Relaxed structures: CoHf on amorphous HfSiO4

The learned potential PET-MAD made the oxide and the electrode by melting and quenching. DFT then relaxed the atoms toward forces of 0.1 eV/Å.

A periodic stack of oxide and electrode (Co36Hf55O76Si19), relaxed in r2SCAN:
186
Lattice="10.5 0 0 0 10.5 0 0 0 26.1715" pbc="T T T"
O 7.049 7.117 0.059
O 0.677 1.001 0.326
Si 9.703 1.77 0.43
O 6.622 2.389 0.372
O 1.834 9.095 0.568
O 5.585 9.265 0.689
O 0.239 6.469 1.054
O 4.074 6.659 1.083
Si 6.896 8.324 1.125
Hf 10.226 8.38 1.111
O 8.357 9.024 1.113
Hf 5.689 0.9 1.301
O 6.039 4.859 1.511
O 3.603 1.164 1.603
O 9.126 1.941 1.938
Si 4.595 5.43 1.977
Hf 1.916 0.036 2.052
O 3.46 4.271 2.124
O 8.958 4.697 2.117
Hf 7.318 3.561 2.251
Si 10.118 5.763 2.379
O 0.035 9.877 2.532
O 7.008 0.389 2.597
O 6.765 7.718 2.637
O 5.531 2.413 2.783
O 9.378 7.181 2.933
Hf 3.639 2.608 3.105
O 3.087 9.316 3.075
Hf 8.818 0.277 3.418
O 0.793 5.412 3.438
O 4.803 5.961 3.486
O 1.831 1.306 3.693
Si 7.989 7.653 3.715
O 7.15 4.067 4.203
O 8.34 9.082 4.307
Si 3.064 8.908 4.641
O 7.671 6.582 4.865
O 1.674 8.092 4.86
Si 4.484 6.34 4.979
O 9.072 1.209 5.12
O 3.438 2.458 5.118
O 4.327 7.954 5.064
Hf 1.292 6.225 5.183
Si 2.373 1.247 5.288
Si 7.093 5.16 5.367
O 3.112 10.286 5.516
O 3.154 5.586 5.564
O 5.601 5.606 5.92
O 10.07 5.662 5.871
O 1.278 1.25 6.488
O 7.85 4.631 6.751
Hf 9.716 1.527 6.98
Si 9.441 4.971 7.153
O 10.091 3.502 7.467
Hf 3.756 5.529 7.833
O 9.457 6.021 8.376
Co 3.102 8.023 8.439
Hf 2.211 0.195 8.459
Hf 5.631 8.375 8.685
Hf 7.253 3.604 8.891
Hf 0.932 6.649 9.019
Hf 5.503 1.116 9.318
Co 8.448 1.378 9.283
Co 4.834 3.665 9.381
Co 5.8 6.052 9.473
Co 2.979 2.194 9.623
Hf 0.388 2.95 9.64
Co 2.466 4.495 9.585
Hf 9.76 9.682 9.762
Co 1.754 9.039 10.241
Co 4.176 9.608 10.26
Co 7.213 9.862 10.42
Hf 8.628 6.078 10.494
Hf 3.419 6.782 10.556
Co 8.844 3.641 10.931
Co 0.55 5.02 11.075
Co 6.909 2.09 11.234
Co 0.273 7.47 11.332
Co 4.433 2.084 11.427
Hf 5.822 4.496 11.48
Hf 6.046 7.7 11.462
Hf 2.048 0.942 11.606
Hf 9.229 1.199 11.913
Co 0.381 9.691 12.088
Hf 2.739 3.935 12.256
Hf 5.706 0.071 12.367
Co 0.352 2.974 12.449
Co 1.992 6.419 12.628
Hf 8.742 8.567 12.637
Co 4.304 6.092 12.847
Co 7.21 6.205 13.093
Hf 2.828 8.932 13.235
Hf 7.956 3.743 13.327
Hf 10.173 5.709 13.402
Co 5.721 2.347 13.579
Co 3.468 1.574 13.713
Co 0.509 8.033 13.969
Hf 5.313 7.582 14.45
Hf 0.347 0.104 14.535
Co 9.704 2.373 14.453
Co 7.304 8.914 14.589
Hf 5.216 4.5 14.694
Co 4.9 10.15 14.712
Hf 7.671 0.92 14.862
Hf 2.388 6.251 15.028
Hf 1.8 2.908 15.267
Co 2.771 0.205 15.501
Co 9.798 4.437 15.524
Co 9.277 8.637 15.51
Co 7.357 3.373 15.714
Hf 7.878 6.097 15.795
Co 10.498 6.685 15.98
Hf 4.745 1.79 16.104
Co 3.646 8.499 16.17
Co 1.231 8.809 16.284
Hf 6.315 9.514 16.744
Co 1.096 4.628 16.964
Co 1.068 1.06 17.07
Hf 9.42 2.463 17.089
Hf 4.776 6.501 17.131
Co 7.047 1.304 17.404
Co 3.632 4.377 17.357
Hf 9.825 9.746 17.624
Hf 6.229 3.719 17.843
O 6.994 6.169 17.774
Hf 1.795 6.854 17.861
Hf 2.864 10.122 17.982
Hf 1.892 2.973 18.569
O 6.883 8.729 18.651
Si 6.816 7.165 19.064
O 5.283 6.801 19.451
O 4.522 0.125 19.726
Hf 6.615 0.125 19.725
O 10.068 8.736 19.771
Hf 4.101 5.247 19.886
O 2.324 6.546 19.927
O 5.803 4.018 19.977
O 7.972 6.88 20.136
O 2.139 10.11 20.489
Si 9.384 7.482 20.561
O 10.324 6.194 20.663
O 1.626 4.189 20.776
Si 3.473 0.455 20.93
O 6.911 1.67 20.959
Si 1.35 5.786 20.968
O 3.078 2.029 21.094
Si 6.587 3.276 21.182
O 8.13 3.764 21.294
O 6.887 9.233 21.325
O 0.38 1.551 21.395
Hf 0.258 10.013 21.401
Hf 8.947 2.035 21.87
O 4.131 5.496 21.878
O 9.265 8.197 22.087
O 4.166 0.018 22.359
Hf 1.696 2.822 22.398
O 1.627 6.235 22.499
O 5.792 3.302 22.569
Si 7.632 8.584 22.557
O 1.145 9.042 23.047
O 7.165 7.13 23.072
O 10.137 3.294 23.198
O 10.038 0.429 23.616
O 7.785 1.674 23.608
O 2.252 1.202 23.704
Hf 3.501 5.589 23.68
Si 3.766 0.524 23.837
O 2.503 3.932 23.79
O 7.763 9.519 23.903
Hf 0.565 7.21 23.951
Si 8.542 0.38 24.267
Hf 6.171 2.914 24.47
Si 9.461 4.108 24.472
O 7.805 4.334 24.499
O 10.004 5.624 24.46
O 4.789 7.182 24.535
O 4.875 1.358 24.643
Hf 6.577 6.156 24.646
O 5.151 4.66 24.712
O 3.295 9.796 24.811
Hf 1.173 10.185 24.8
O 2.273 6.971 24.907
O 10.324 8.627 25.26
O 8.703 0.706 25.832
O 9.771 3.183 25.793
Hf 3.704 8.054 25.954

A periodic stack of oxide and electrode (Co36Hf55O76Si19), relaxed in r2SCAN:
186
Lattice="10.5 0 0 0 10.5 0 0 0 25.6623" pbc="T T T"
O 1.855 7.439 0.145
O 8.962 0.809 0.185
O 5.354 0.703 0.321
O 3.843 5.238 0.259
O 2.674 10.357 0.286
O 1.481 4.101 0.38
O 3.682 2.554 0.799
O 7.571 8.607 0.773
Si 2.977 4.067 0.935
Hf 5.784 9.282 0.877
Hf 1.276 9.215 0.994
Hf 8.683 7.128 1.345
O 9.809 2.928 1.512
Si 9.625 1.333 1.562
O 9.664 5.318 1.751
O 0.497 0.526 1.903
O 6.235 3.643 2.007
Hf 5.24 2.009 2.132
O 7.106 6.183 2.187
O 10.16 8.286 2.307
O 4.667 8.413 2.295
O 6.349 0.248 2.494
O 3.077 4.161 2.559
O 8.742 1.115 2.909
Si 6.69 4.863 3.014
O 2.399 9.607 2.974
Hf 9.847 4.052 3.324
Si 7.579 0.14 3.539
Si 3.699 8.707 3.503
O 8.082 9.104 3.614
O 1.217 2.623 3.823
O 7.978 4.285 3.811
O 0.97 5.124 3.82
Hf 1.295 0.546 3.929
Si 2.148 4.031 3.867
Si 9.613 8.595 3.851
O 4.855 2.026 4.03
O 5.506 5.115 4.13
O 3.067 7.427 4.284
O 10.431 9.803 4.547
O 9.554 7.207 4.621
O 4.443 9.598 4.648
O 7.241 0.706 4.981
O 3.153 4.136 5.122
Si 4.629 4.768 5.442
O 2.343 0.358 5.574
O 9.842 4.21 5.766
Hf 5.837 1.728 5.871
Si 3.002 7.126 5.896
Si 3.617 9.972 6.007
O 4.304 6.175 6.238
Hf 10.17 6.164 6.184
O 1.621 6.482 6.337
O 5.377 3.711 6.441
O 3.229 8.55 6.695
O 4.629 0.37 6.89
Hf 9.311 3.272 7.517
Co 7.668 1.334 7.65
Hf 6.817 7.296 8.127
Co 9.223 7.375 8.25
Hf 9.928 10.301 8.198
Hf 6.347 3.542 8.479
Hf 5.619 0.1 8.871
Co 8.309 5.009 8.926
Hf 1.959 2.732 9.025
Co 7.927 9.433 9.247
Hf 0.197 5.816 9.422
Hf 3.793 6.663 9.733
Co 0.027 8.494 9.79
Co 6.156 5.709 9.925
Hf 8.219 1.541 9.971
Co 10.322 3.375 10.001
Hf 2.285 9.664 10.069
Co 0.597 1.017 10.228
Co 5.701 8.273 10.203
Co 2.087 4.832 10.44
Co 3.246 1.55 10.708
Co 5.825 1.867 10.762
Hf 8.255 7.349 10.812
Hf 4.392 3.931 10.891
Co 4.571 10.282 11.097
Co 6.875 10.054 11.338
Hf 8.21 4.19 11.511
Hf 9.595 9.925 11.621
Co 3.628 8.249 11.691
Hf 1.175 7.443 11.905
Co 10.494 5.172 11.999
Co 9.743 1.981 12.1
Hf 1.594 2.978 12.148
Co 3.012 5.725 12.346
Hf 5.641 6.534 12.28
Co 5.998 3.426 12.675
Hf 7.522 1.295 13.056
Co 7.628 8.689 13.08
Hf 4.416 1.471 13.153
Co 5.389 9.28 13.153
Hf 1.609 10.428 13.229
Hf 9.004 6.545 13.8
Co 6.937 4.942 14.008
Hf 4.249 4.571 14.236
Hf 1.284 5.294 14.325
Hf 3.356 7.889 14.264
Co 0.609 7.849 14.503
Hf 10.086 2.629 14.564
Co 2.175 2.454 14.724
Hf 9.335 9.75 14.766
Co 3.249 0.085 14.947
Co 6.5 2.66 14.994
Hf 6.362 7.198 15.086
Hf 5.934 10.364 15.429
Co 0.768 0.668 15.678
Co 4.339 2.329 15.761
Co 8.286 1.367 15.884
Hf 8.009 4.446 16.136
Co 2.238 6.537 16.325
Co 8.691 7.839 16.265
Hf 1.393 8.9 16.616
Co 4.08 8.916 16.634
Co 5.511 4.497 16.653
Hf 2.838 4.049 16.799
Hf 10.37 6.259 17.03
Hf 3.174 0.807 17.248
Co 6.495 8.424 17.227
Co 7.168 6.323 17.478
Hf 6.095 2.127 17.585
Hf 4.456 6.605 17.567
Hf 8.283 10.127 17.657
Co 5.518 10.308 17.93
O 1.197 1.144 18.666
O 0.94 9.063 18.735
O 0.262 3.743 19.333
O 10.324 6.317 19.263
Hf 6.288 4.838 19.358
O 2.783 2.902 19.529
O 4.458 5.884 19.546
O 5.486 2.795 19.57
Si 1.203 2.499 19.668
Si 0.646 10.429 19.677
O 8.227 4.476 19.784
O 9.49 10.2 19.819
Si 9.742 4.921 19.925
Hf 1.193 7.707 20.325
Si 4.137 2.348 20.365
O 3.187 8.102 20.594
O 3.853 0.797 20.737
O 0.602 1.567 20.884
O 1.449 9.789 20.968
O 1.948 5.979 21.256
Hf 4.135 6.458 21.382
O 9.979 5.098 21.531
O 6.082 5.463 21.519
O 7.198 0.154 21.747
O 4.157 3.308 21.667
Hf 8.878 9.579 21.663
Hf 3.41 9.71 21.938
O 10.428 8.058 22
O 1.471 3.557 22.068
O 7.758 8 22.106
Si 0.96 5.058 22.198
O 5.063 8.178 22.302
Hf 1.074 1.804 22.885
O 9.696 0.393 23.072
Si 6.501 8.051 23.126
Si 6.538 0.372 23.203
O 4.924 0.528 23.228
Si 4.021 3.766 23.207
O 3.715 5.391 23.167
O 2.364 0.353 23.284
Hf 6.888 4.91 23.334
O 2.488 7.956 23.278
O 0.809 5.557 23.733
O 7.471 1.526 23.909
O 2.945 2.775 23.932
O 5.485 3.647 23.896
O 6.467 6.695 24.026
Hf 0.537 7.693 23.989
O 6.774 9.435 23.998
Si 9.037 1.306 24.307
O 10.222 2.466 24.278
O 8.458 4.391 24.349
Hf 3.49 6.875 24.818
Hf 3.712 1.084 24.905
O 0.144 9.269 25.073
O 4.678 8.302 25.227
O 9.636 6.674 25.279
Hf 10.116 4.6 25.514

A periodic stack of oxide and electrode (Co36Hf55O76Si19), relaxed in r2SCAN:
186
Lattice="10.5 0 0 0 10.5 0 0 0 25.8702" pbc="T T T"
Hf 8.429 3.179 0.045
Hf 1.393 2.355 0.284
O 3.699 5.615 0.294
O 5.567 9.518 0.258
Hf 10.406 6.498 0.606
O 9.98 2.24 0.693
O 1.315 7.887 0.832
Si 2.242 9.186 0.781
O 8.06 9.65 0.868
O 1.42 0.013 1.402
O 5.603 7.312 1.634
O 9.021 7.281 1.623
Si 5.13 8.867 1.677
O 3.528 8.983 1.777
O 2.46 2.664 1.95
O 0.389 5.172 2.042
Hf 4.469 5.83 2.021
O 7.767 3.17 2.063
O 4.976 3.702 2.208
Hf 8.313 8.796 2.707
Si 3.756 2.624 2.829
Si 6.483 3.668 2.905
O 6.003 9.391 2.944
Si 0.76 10.471 2.949
O 4.609 1.29 2.952
O 10.149 9.338 3.077
O 0.095 1.395 3.313
O 6.544 5.255 3.271
O 3.252 6.456 3.385
Si 0.155 5.209 3.628
O 7.9 0.364 3.74
Hf 8.848 2.061 3.816
O 1.988 10.18 3.947
O 9.058 4.974 3.971
O 6.599 2.712 4.191
O 7.834 7.412 4.175
Hf 5.864 0.494 4.261
O 3.481 3.296 4.28
O 0.755 6.579 4.271
O 0.911 3.966 4.392
Si 7.708 5.85 4.376
Si 2.322 6.699 4.698
Si 2.304 3.883 5.253
Si 2.716 9.712 5.3
O 4.267 10.182 5.27
O 2.596 8.094 5.456
O 8.805 2.312 5.736
O 2.663 5.43 5.68
O 7.2 5.23 5.804
O 6.058 1.176 6.181
Hf 6.811 3.105 6.481
O 2.189 0.074 6.57
O 2.281 2.972 6.576
Hf 4.076 1.366 6.963
O 4.915 3.283 7.14
Hf 9.481 1.985 7.726
Hf 7.582 5.811 7.862
Hf 1.911 4.026 8.42
Hf 1.287 0.033 8.475
Co 9.836 4.919 8.485
Co 7.84 3.374 8.704
Hf 9.911 7.346 8.898
Co 7.3 8.095 8.866
Co 9.363 9.949 8.958
Hf 2.817 7.259 9.074
Co 5.078 8.838 9.086
Hf 6.87 0.474 9.188
Co 4.282 0.841 9.211
Hf 5.131 3.46 9.249
Co 0.263 3.035 9.681
Co 2.943 9.649 9.885
Co 3.461 5.076 10.299
Hf 5.577 6.63 10.366
Co 7.249 2.598 10.737
Hf 8.862 4.846 10.736
Hf 2.429 2.079 10.821
Hf 9.65 1.048 10.853
Hf 8.044 8.491 11.141
Hf 0.733 8.848 11.084
Co 5.184 1.669 11.196
Hf 1.264 5.539 11.301
Co 3.05 7.652 11.448
Hf 5.219 9.562 11.43
Co 7.403 0.502 11.845
Co 4.041 3.67 12.122
Co 9.784 6.908 12.078
Co 2.803 10.112 12.102
Co 0.204 3.081 12.247
Hf 6.399 4.323 12.427
Co 8.491 2.744 12.638
Co 9.498 9.662 12.769
Co 6.366 7.056 12.882
Co 3.427 1.552 13.22
Hf 3.981 6.113 13.255
Hf 5.833 1.481 13.631
Hf 1.077 0.569 13.713
Co 6.796 9.424 13.677
Hf 1.215 7.616 13.818
Hf 2.034 3.599 13.893
Hf 9.573 4.825 13.922
Hf 3.985 9.198 14.124
Hf 8.538 7.627 14.345
Co 4.606 3.559 14.529
Hf 8.512 0.785 14.576
Co 7.505 3.281 14.713
Co 10.337 2.616 14.98
Co 10.132 9.336 15.122
Hf 6.382 5.439 15.197
Co 5.9 7.98 15.33
Co 1.103 5.475 15.416
Co 3.22 7.165 15.588
Co 2.058 9.524 15.739
Co 5.753 10.439 15.721
Hf 3.512 1.314 15.803
Co 7.819 9.336 16.134
Co 6.007 2.453 16.26
Hf 3.523 4.773 16.337
Co 8.986 5.508 16.455
Co 8.671 2.543 16.7
Hf 0.144 0.357 16.847
Hf 0.402 7.518 16.829
Co 5.236 6.334 17.125
Hf 4.196 8.79 17.077
Hf 0.226 3.912 17.247
Hf 7.521 7.261 17.413
Hf 7.255 0.719 17.567
Hf 7.026 4.191 17.807
O 0.127 9.157 18.34
Si 0.781 6.237 19.215
O 0.979 4.554 19.277
O 6.141 10.114 19.488
O 3.388 0.136 19.584
O 7.581 7.729 19.619
O 8.718 10.218 19.712
O 0.769 0.58 19.843
Si 10.322 9.746 19.809
O 6.832 4.444 19.915
O 4.387 8.225 20.074
Si 7.464 9.266 20.066
O 2.473 2.567 20.22
Si 4.638 9.799 20.179
Si 2.24 1.015 20.351
O 10.047 6.447 20.361
Hf 8.113 5.89 20.495
O 1.983 6.495 20.622
O 3.975 4.879 20.9
Hf 2.009 4.325 21.095
O 10.493 8.891 21.156
O 5.872 2.205 21.5
Hf 5.664 4.099 21.554
Hf 3.945 6.922 21.63
O 7.205 9.272 21.665
O 4.763 10.273 21.708
O 8.544 4.132 21.873
O 6.075 6.238 21.897
O 2.261 0.703 22.04
O 0.214 2.386 22.046
Hf 0.7 7.286 22.145
O 8.307 1.37 22.237
Si 9.143 2.686 22.419
O 0.528 5.14 22.354
O 2.42 8.409 22.363
Hf 6.488 0.631 22.53
O 8.557 6.726 22.501
Si 1.531 1.926 22.925
O 2.467 3.243 22.87
O 2.974 5.943 23.096
Hf 6.878 7.807 23.113
O 4.85 8.169 23.172
Hf 3.514 9.712 23.372
O 5.084 3.851 23.633
Hf 9.5 5.269 23.617
O 4.945 1.045 23.886
O 9.191 3.14 23.997
O 7.163 9.88 24.083
O 0.079 6.86 24.241
O 1.337 1.354 24.388
Hf 3.116 4.611 24.544
Si 5.105 2.503 24.637
O 7.196 7.64 25.038
O 2.763 9.538 25.165
O 1.323 4.155 25.317
O 6.573 2.543 25.351
O 3.724 2.765 25.444
O 8.957 5.081 25.624
Si 7.077 9.202 25.569

A periodic stack of oxide and electrode (Co36Hf55O76Si19), relaxed in r2SCAN:
186
Lattice="10.5 0 0 0 10.5 0 0 0 25.7404" pbc="T T T"
Si 5.352 6.962 0.082
O 6.152 2.321 0.219
O 3.383 3.201 0.301
Si 10.296 1.931 0.363
O 0.027 0.34 0.548
O 9.09 6.704 0.508
O 1.493 5.034 0.642
Hf 4.324 1.422 0.923
Si 7.554 2.804 0.863
O 2.959 10.223 0.855
O 7.674 4.372 1.129
Hf 0.386 6.703 1.097
O 8.789 9.127 1.361
O 5.982 6.96 1.635
O 0.204 2.591 1.8
Si 10.102 9.896 1.806
O 0.912 8.757 1.851
O 5.651 0.348 2.036
Hf 2.2 3.56 2.091
Hf 7.898 6.039 2.14
Si 2.522 9.318 2.15
O 7.866 1.961 2.307
O 3.508 8.09 2.412
O 3.19 1.952 2.465
O 3.288 4.999 2.813
O 9.935 6.038 2.879
Si 6.624 1.12 3.058
O 10.081 0.215 3.207
Hf 5.221 7.841 3.468
O 2.3 10.058 3.611
Hf 10.035 2.296 3.739
O 7.116 4.975 3.666
O 7.391 7.618 3.708
O 5.846 2.272 3.849
O 0.903 3.825 3.765
O 7.349 0.053 4.036
Si 3.404 5.351 4.394
O 4.643 6.398 4.569
O 4.647 9.348 4.644
O 2.001 6.129 4.78
O 9.032 3.705 4.858
Hf 0.232 5.355 4.901
O 9.826 8.267 4.948
Si 3.311 10.179 4.947
O 0.767 1.565 5.109
Si 7.72 4.683 5.099
Si 8.297 7.74 5.068
O 3.615 3.96 5.199
O 3.575 1.21 5.379
Hf 0.321 10.025 5.363
O 8.532 6.124 5.546
Hf 5.247 2.511 5.72
Si 7.449 10.439 5.663
O 8.979 0.447 6.011
O 7.456 8.809 6.009
O 2.241 9.58 6.068
O 6.697 4.092 6.224
O 6.372 0.922 6.317
Hf 2.141 2.595 6.438
O 0.86 4.233 6.491
O 4.081 2.823 7.313
Hf 9.637 1.122 8.018
Hf 1.765 9.867 8.24
Hf 6.782 4.539 8.494
Hf 0.358 4.17 8.594
Co 1.492 1.752 8.736
Co 8.843 5.92 8.982
Hf 3.949 2.511 9.26
Hf 8.085 8.517 9.392
Co 3.913 5.521 9.508
Co 8.699 3.334 9.604
Co 6.069 6.52 9.797
Hf 0.422 7.124 9.839
Co 10.21 10.008 9.815
Co 8.196 1.08 10.038
Co 3.281 0.054 10.085
Co 6.33 2.658 10.163
Co 2.299 3.866 10.511
Hf 3.956 7.944 10.46
Hf 5.833 0.1 10.565
Hf 0.212 2.035 10.915
Co 10.484 4.675 11.061
Co 2.274 6.105 11.175
Hf 8.1 5.967 11.285
Hf 5.066 4.651 11.384
Co 9.387 8.231 11.506
Co 6.669 8.291 11.469
Hf 1.357 9.553 11.532
Hf 3.349 1.628 12.134
Hf 7.837 3.04 12.099
Co 4.27 9.561 12.324
Hf 8.574 10.397 12.318
Co 0.24 6.663 12.487
Co 5.972 1.258 12.828
Hf 1.823 4.402 12.998
Co 10.255 2.714 13.254
Co 6.83 5.104 13.343
Hf 2.467 7.622 13.401
Co 9.625 4.875 13.501
Hf 5.329 7.245 13.502
Co 6.36 9.543 13.706
Co 10.456 8.789 13.808
Hf 8.257 7.618 13.964
Hf 0.728 0.592 14.252
Hf 5.346 3.186 14.37
Co 2.795 2.506 14.543
Hf 3.832 10.342 14.725
Hf 8.363 1.962 14.822
Co 8.389 10.044 15.045
Hf 0.366 6.465 15.141
Co 6.231 0.789 15.31
Hf 8.175 4.776 15.494
Co 1.832 8.937 15.521
Hf 3.475 5.401 15.695
Co 5.963 6.078 15.722
Hf 0.676 3.405 15.785
Co 3.898 7.813 15.844
Hf 6.233 8.684 16.192
Co 1.848 0.846 16.62
Co 8.317 6.959 16.583
Hf 10.078 9.101 16.596
Co 9.886 1.213 16.657
Co 6.199 3.227 16.819
Co 4.716 0.479 16.945
Hf 3.486 2.637 17.197
Co 1.776 7.223 17.174
Co 1.778 4.855 17.398
Hf 7.463 1.06 17.549
Co 8.838 3.33 17.549
Hf 2.963 9.397 17.828
Hf 6.741 5.366 17.99
Hf 9.964 5.582 17.969
Hf 0.489 2.429 18.699
O 10.016 8.885 18.766
Si 5.727 2.999 18.928
Si 0.887 7.775 19.057
O 4.09 2.844 19.316
O 6.379 1.603 19.594
O 8.007 10.333 19.604
Si 9.565 9.974 19.88
O 6.283 4.241 19.952
O 10.457 6.626 19.956
O 1.812 8.859 19.96
O 0.112 0.708 20.051
O 5.564 9.676 20.45
Si 6.699 0.33 20.524
O 1.225 3.344 20.467
O 3.254 5.01 21.12
O 2.918 0.945 21.192
Hf 3.344 2.941 21.21
Hf 0.052 4.819 21.221
O 4.411 7.436 21.218
O 9.794 9.203 21.293
Hf 1.429 10.313 21.485
Si 5.521 8.553 21.641
O 8.531 5.418 21.705
O 7.023 7.961 21.761
O 7.069 0.658 22.02
Hf 6.709 4.25 22.018
Si 4.018 6.077 22.005
Hf 8.933 7.471 21.998
O 5.12 2.748 22.138
O 0.47 6.627 22.472
O 5.367 5.513 22.698
O 10.393 3.679 22.832
O 0.842 1.117 22.906
O 4.926 9.242 22.988
O 2.001 8.899 23.115
O 2.436 3.38 23.291
O 2.948 6.408 23.293
Si 0.946 2.626 23.429
O 7.313 3.096 23.458
Si 1.541 7.33 23.455
Hf 6.316 1.426 23.72
O 9.169 8.192 23.768
Hf 3.624 9.534 24.406
O 4.395 0.845 24.628
O 7.22 10.392 24.687
Hf 2.898 4.707 24.941
O 6.656 7.304 24.95
O 1.26 7.269 25.037
O 0.824 2.557 25.058
Hf 8.015 8.703 25.219
O 4.521 5.621 25.508
O 4.33 8.192 25.56
O 8.796 2.289 25.693

A periodic stack of oxide and electrode (Co36Hf55O76Si19), relaxed in r2SCAN:
186
Lattice="10.5 0 0 0 10.5 0 0 0 26.7214" pbc="T T T"
Hf 7.998 6.254 0.064
O 4.015 8.224 0.36
O 9.572 2.646 0.548
O 6.666 4.802 0.991
Si 5.493 3.65 1.06
O 8.955 10.263 1.165
O 4.005 4.39 1.258
Hf 0.566 6.558 1.637
Si 1.442 9.869 1.597
O 9.344 5.575 1.705
O 7.533 7.37 1.744
O 2.681 6.356 1.818
Si 4.31 8.947 1.844
O 0.782 0.789 1.944
O 5.735 9.685 1.9
O 2.984 9.845 2.089
Hf 9.555 1.671 2.221
O 0.639 8.53 2.171
O 5.676 2.677 2.346
Si 2.954 4.862 2.438
Hf 7.651 9.313 2.38
O 1.417 4.327 2.463
O 7.712 0.924 3.03
O 4.351 7.816 2.989
O 8.012 3.373 3.09
Hf 7.784 5.447 3.123
Si 6.843 2.267 3.416
O 0.691 6.506 3.712
O 3.649 4.673 3.886
O 8.755 8.766 3.928
O 0.036 2.424 4.011
Hf 0.279 4.489 4.217
O 6.353 6.135 4.255
O 1.118 10.051 4.256
Hf 0.119 8.362 4.431
O 9.055 5.322 4.57
Hf 4.901 7.306 4.74
O 6.252 2.203 4.9
Hf 1.408 1.228 5.105
O 3.291 1.666 5.305
Si 3.208 4.832 5.501
O 5.335 9.085 5.471
O 1.659 4.343 5.609
O 3.466 6.395 5.752
Hf 4.921 2.075 6.36
O 0.468 8.353 6.351
O 4.188 4.014 6.517
O 2.933 9.138 6.538
O 0.977 0.409 6.843
Si 4.514 9.342 6.854
O 4.767 0.339 7.449
Si 1.445 9.223 7.385
O 5.066 8.176 7.857
Hf 0.516 1.234 8.733
Hf 4.323 4.161 8.778
Co 8.796 2.365 9.011
Co 6.388 2.371 9.234
Hf 6.744 7.617 9.216
Hf 0.368 4.428 9.33
Co 9.783 8.636 9.276
Hf 3.565 7.709 9.378
Hf 4.426 1.033 9.587
Co 1.629 9.385 9.556
Co 2.391 2.849 9.751
Hf 7.529 4.435 9.918
Hf 8.119 0.057 9.983
Co 9.049 6.468 10.07
Co 2.671 5.489 10.251
Co 5.259 5.994 10.37
Co 1.756 0.901 10.818
Hf 0.845 7.283 10.887
Co 5.539 8.632 11.068
Co 10.437 10.008 11.069
Co 8.411 8.464 11.188
Hf 9.766 2.332 11.415
Co 9.921 4.972 11.69
Hf 4.984 3.917 11.777
Hf 3.272 9.527 11.841
Co 3.556 1.822 11.912
Hf 1.904 3.876 12.023
Hf 6.73 1.717 12.098
Hf 7.16 6.464 12.106
Co 7.894 3.977 12.388
Hf 3.503 6.609 12.458
Co 8.79 0.259 12.605
Co 0.847 6.097 13.17
Hf 6.861 9.36 13.193
Co 4.801 0.479 13.262
Hf 1.335 0.767 13.287
Hf 9.833 8.305 13.428
Co 4.853 8.131 13.796
Co 0.429 3.435 13.853
Co 1.925 8.362 13.886
Co 6.631 3.334 14.184
Hf 3.83 2.544 14.531
Hf 9.085 5.121 14.499
Hf 5.516 5.488 14.595
Co 7.503 7.181 14.578
Hf 9.348 1.709 14.741
Hf 2.246 5.151 15.118
Hf 3.563 10 15.223
Co 8.534 9.504 15.346
Hf 6.522 1.14 15.35
Co 0.627 6.986 15.506
Co 1.361 1.758 15.598
Co 3.546 7.204 15.663
Hf 0.632 9.716 15.933
Co 8.107 3.386 16.182
Hf 5.894 8.047 16.3
Co 5.531 3.415 16.483
Co 7.023 5.511 16.684
Hf 9.009 7.292 16.709
Hf 0.266 3.761 16.84
Co 4.548 1.363 16.908
Co 3.001 3.404 16.967
Co 6.126 10.287 17.326
Co 9.992 1.674 17.532
Hf 4.456 5.393 17.45
Hf 1.994 7.402 17.489
Co 3.669 9.403 17.573
Hf 8.546 10.395 17.675
Hf 2.286 1.15 17.924
Hf 7.109 2.629 18.257
Co 4.516 2.64 18.871
O 8.79 7.246 18.97
Hf 7.072 6.001 19.099
Hf 5.074 0.204 19.377
O 4.987 5.513 19.45
O 9.561 9.705 19.502
O 7.735 4.15 19.775
Si 9.484 8.206 20.102
Hf 10.354 1.013 20.207
O 1.854 1.354 20.179
O 0.396 7.559 20.555
O 6.491 7.179 20.659
O 3.834 3.106 20.764
O 1.997 5.628 20.893
O 9.536 2.572 21.025
Si 8.782 3.973 21.035
Hf 3.853 5.095 20.995
O 9.832 5.201 20.956
O 6.233 9.788 21.009
Si 2.993 1.787 21.257
Si 0.564 6.162 21.399
O 4.07 0.58 21.502
Si 6.997 8.422 21.478
O 8.608 8.364 21.451
O 0.083 0.054 22.081
O 7.894 4.08 22.387
O 4.872 5.941 22.503
O 6.785 1.626 22.583
O 2.237 2.134 22.649
Hf 5.522 0.168 22.853
O 0.508 6.338 23.003
O 6.719 8.659 23.1
Si 7.081 3.036 23.329
O 3.154 4.417 23.281
Si 0.452 10.267 23.598
O 5.719 3.796 23.765
Si 4.643 4.988 23.777
Si 2.231 3.191 23.867
O 2.049 10.2 23.939
O 0.728 3.592 24.231
O 4.753 1.289 24.261
O 10.383 8.798 24.268
O 7.968 2.754 24.645
Si 6.541 8.572 24.75
O 5.019 9.197 24.659
O 10.194 0.725 24.767
Hf 0.37 6.846 24.883
O 2.35 7.548 25.087
O 2.934 2.801 25.275
O 4.486 5.554 25.266
Hf 9.665 3.244 25.397
O 6.815 7.147 25.44
O 7.637 9.592 25.373
O 9.285 5.241 25.497
Hf 3.078 9.529 25.457
Si 4.218 1.867 25.66
Hf 9.525 9.722 26
O 3.689 0.609 26.498
O 5.327 2.754 26.458
O 1.272 5.856 26.517
Hf 3.249 6.419 26.5
O 9.643 7.634 26.489
O 1.293 9.619 26.693
